Relaxed structures: Cmc21 WP2(010) on C2/c Nb2O5(001)

4 cells of WP2(010) on 2 of Nb2O5(001), with [001] along [010]; the film is strained by +0.7% and −2.1% in the plane and +0.4% along its normal. The learned potential PET-MAD placed the film on the substrate, for up to three pairs of terminations. DFT then relaxed up to 6 Å on each side of the interface, with the rest of the substrate held and the rest of the film rigid, and the same atoms of each slab alone.

The interface (28 Nb, 70 O, 48 P and 24 W atoms), relaxed in r2SCAN+rVV10:
170
Lattice="4.868 0 0 0 12.77 0 0 0 50.4" pbc="T T F"
O 4.671 0.32 7.111
O 2.237 6.705 7.111
O 2.279 1.423 8.058
O 4.713 7.808 8.058
O 0.837 4.542 8.264
O 3.271 10.927 8.264
Nb 3.737 0.073 8.506
Nb 1.303 6.458 8.506
Nb 1.222 2.748 8.854
Nb 3.656 9.133 8.854
O 4.513 1.913 9.412
O 2.079 8.298 9.412
O 2.74 5.799 9.816
O 0.306 12.184 9.816
O 2.129 3 10.355
O 4.563 9.386 10.355
O 2.753 0.402 10.764
O 0.319 6.787 10.764
O 4.367 3.965 11.347
O 1.933 10.35 11.347
Nb 3.684 2.138 11.442
Nb 3.683 5.736 11.376
Nb 1.25 8.523 11.442
Nb 1.25 12.121 11.376
O 0.351 1.166 12.072
O 2.785 7.551 12.072
O 2.153 5.054 12.58
O 4.587 11.439 12.58
O 2.71 2.166 12.94
O 0.276 8.551 12.94
O 4.516 6.043 13.45
O 2.082 12.428 13.45
Nb 1.175 1.456 14.106
O 0.486 3.24 14.102
Nb 1.175 5.024 14.098
Nb 3.609 7.841 14.106
O 2.92 9.625 14.102
Nb 3.609 11.409 14.098
O 4.516 0.438 14.754
O 2.082 6.823 14.754
O 2.71 4.315 15.264
O 0.276 10.7 15.264
O 2.158 1.446 15.617
O 4.592 7.831 15.617
O 0.352 5.323 16.127
O 2.786 11.708 16.127
Nb 3.693 0.736 16.783
O 4.382 2.52 16.779
Nb 3.693 4.304 16.775
Nb 1.259 7.121 16.783
O 1.948 8.905 16.779
Nb 1.259 10.689 16.775
O 2.786 6.103 17.432
O 0.352 12.488 17.432
O 2.158 3.595 17.942
O 4.592 9.98 17.942
O 2.71 0.726 18.294
O 0.276 7.111 18.294
O 4.516 4.603 18.804
O 2.082 10.988 18.804
Nb 1.175 0.016 19.46
O 0.486 1.8 19.456
Nb 1.175 3.584 19.453
Nb 3.609 6.401 19.46
O 2.92 8.185 19.456
Nb 3.609 9.969 19.453
O 2.082 5.382 20.109
O 4.516 11.768 20.109
O 2.723 2.874 20.619
O 0.277 9.238 20.618
O 4.594 6.404 20.977
O 2.158 12.765 20.984
O 0.363 3.878 21.477
O 2.79 10.257 21.499
Nb 3.729 2.829 22.113
Nb 1.284 5.752 22.068
O 1.965 7.492 22.141
Nb 1.219 9.323 22.143
O 4.4 1.054 22.182
Nb 3.662 12.043 22.194
O 0.358 11.062 22.71
O 2.826 4.713 22.79
O 2.187 2.19 23.299
O 4.636 8.431 23.333
O 0.298 5.685 23.614
O 2.782 12 23.786
O 4.561 3.153 24.127
O 2.099 9.545 24.191
Nb 3.584 5.12 24.646
Nb 1.251 2.4 24.832
Nb 3.668 8.748 24.807
O 2.979 6.835 24.978
O 4.658 10.341 25.149
Nb 1.376 11.371 25.203
O 1.198 0.57 25.321
O 2.347 3.839 25.49
O 4.826 5.25 26.168
O 2.275 10.69 26.613
P 4.524 2.356 27.423
P 4.424 8.565 27.427
P 4.596 11.958 27.469
P 4.457 5.441 27.69
W 3.148 10.328 28.655
W 3.227 0.749 28.796
P 1.243 8.671 28.838
P 1.261 2.27 28.929
W 3.171 3.877 28.895
P 1.318 5.479 28.94
W 3.148 7.054 28.865
P 1.295 11.968 28.949
P 3.698 8.743 30.525
P 3.718 11.854 30.528
P 3.722 2.277 30.619
P 3.729 5.491 30.622
W 0.719 10.286 30.739
W 0.73 0.707 30.795
W 0.716 3.889 30.796
W 0.711 7.111 30.754
P 2.145 5.507 32.042
P 2.158 8.704 32.006
P 2.177 11.866 32.017
P 2.156 2.301 32.051
P 4.613 0.726 33.093
P 4.613 3.918 33.093
P 4.613 7.111 33.093
P 4.613 10.303 33.093
W 3.17 2.291 34.318
W 3.17 5.483 34.318
W 3.17 8.676 34.318
W 3.17 11.868 34.318
P 1.306 0.684 34.565
P 1.306 3.877 34.565
P 1.306 7.069 34.565
P 1.306 10.262 34.565
P 3.737 0.686 36.136
P 3.737 3.879 36.136
P 3.737 7.071 36.136
P 3.737 10.264 36.136
W 0.734 2.293 36.381
W 0.734 5.485 36.381
W 0.734 8.678 36.381
W 0.734 11.87 36.381
P 2.176 0.733 37.607
P 2.176 3.925 37.607
P 2.176 7.118 37.607
P 2.176 10.31 37.607
P 4.591 2.311 38.676
P 4.591 5.503 38.676
P 4.591 8.696 38.676
P 4.591 11.889 38.676
W 3.17 0.718 39.934
W 3.17 3.911 39.934
W 3.17 7.103 39.934
W 3.17 10.296 39.934
P 1.313 2.313 40.096
P 1.313 5.505 40.096
P 1.313 8.698 40.096
P 1.313 11.89 40.096
W 0.755 0.718 41.834
W 0.755 3.91 41.834
W 0.755 7.103 41.834
W 0.755 10.295 41.834
P 3.712 2.31 41.874
P 3.712 5.503 41.874
P 3.712 8.695 41.874
P 3.712 11.888 41.874
P 2.004 2.312 43.271
P 2.004 5.505 43.271
P 2.004 8.697 43.271
P 2.004 11.89 43.271

The strained slab of Cmc21 WP2(010) alone (48 P and 24 W atoms), relaxed in r2SCAN+rVV10:
72
Lattice="4.868 0 0 0 12.77 0 0 0 30.24" pbc="T T F"
P 4.48 2.3 7.178
P 4.481 5.493 7.178
P 4.481 8.685 7.178
P 4.48 11.878 7.178
W 3.188 0.704 8.583
W 3.188 3.897 8.583
W 3.188 7.089 8.583
W 3.188 10.281 8.583
P 1.251 2.299 8.67
P 1.251 5.492 8.67
P 1.251 8.684 8.67
P 1.251 11.877 8.67
P 3.696 2.301 10.353
P 3.696 5.493 10.353
P 3.696 8.686 10.353
P 3.696 11.878 10.353
W 0.7 0.705 10.542
W 0.7 3.897 10.542
W 0.7 7.09 10.542
W 0.7 10.282 10.542
P 2.139 2.299 11.802
P 2.139 5.492 11.802
P 2.139 8.684 11.802
P 2.139 11.877 11.802
P 4.6 0.721 12.865
P 4.6 3.913 12.865
P 4.6 7.106 12.865
P 4.6 10.298 12.865
W 3.157 2.286 14.09
W 3.157 5.478 14.09
W 3.157 8.671 14.09
W 3.157 11.863 14.09
P 1.293 0.679 14.337
P 1.293 3.872 14.337
P 1.293 7.064 14.337
P 1.293 10.257 14.337
P 3.724 0.681 15.907
P 3.724 3.874 15.907
P 3.724 7.066 15.907
P 3.724 10.259 15.907
W 0.721 2.288 16.152
W 0.721 5.48 16.152
W 0.721 8.673 16.152
W 0.721 11.865 16.152
P 2.163 0.728 17.379
P 2.163 3.921 17.379
P 2.163 7.113 17.379
P 2.163 10.306 17.379
P 4.579 2.306 18.447
P 4.579 5.498 18.447
P 4.579 8.691 18.447
P 4.579 11.883 18.447
W 3.157 0.713 19.705
W 3.157 3.905 19.705
W 3.157 7.098 19.705
W 3.157 10.29 19.705
P 1.3 2.308 19.868
P 1.3 5.5 19.868
P 1.3 8.693 19.868
P 1.3 11.885 19.868
W 0.743 0.713 21.606
P 3.7 2.305 21.646
W 0.743 3.905 21.606
P 3.7 5.498 21.646
W 0.743 7.098 21.606
P 3.7 8.69 21.646
W 0.743 10.29 21.606
P 3.7 11.883 21.646
P 1.991 2.307 23.043
P 1.991 5.5 23.043
P 1.991 8.692 23.043
P 1.991 11.885 23.043
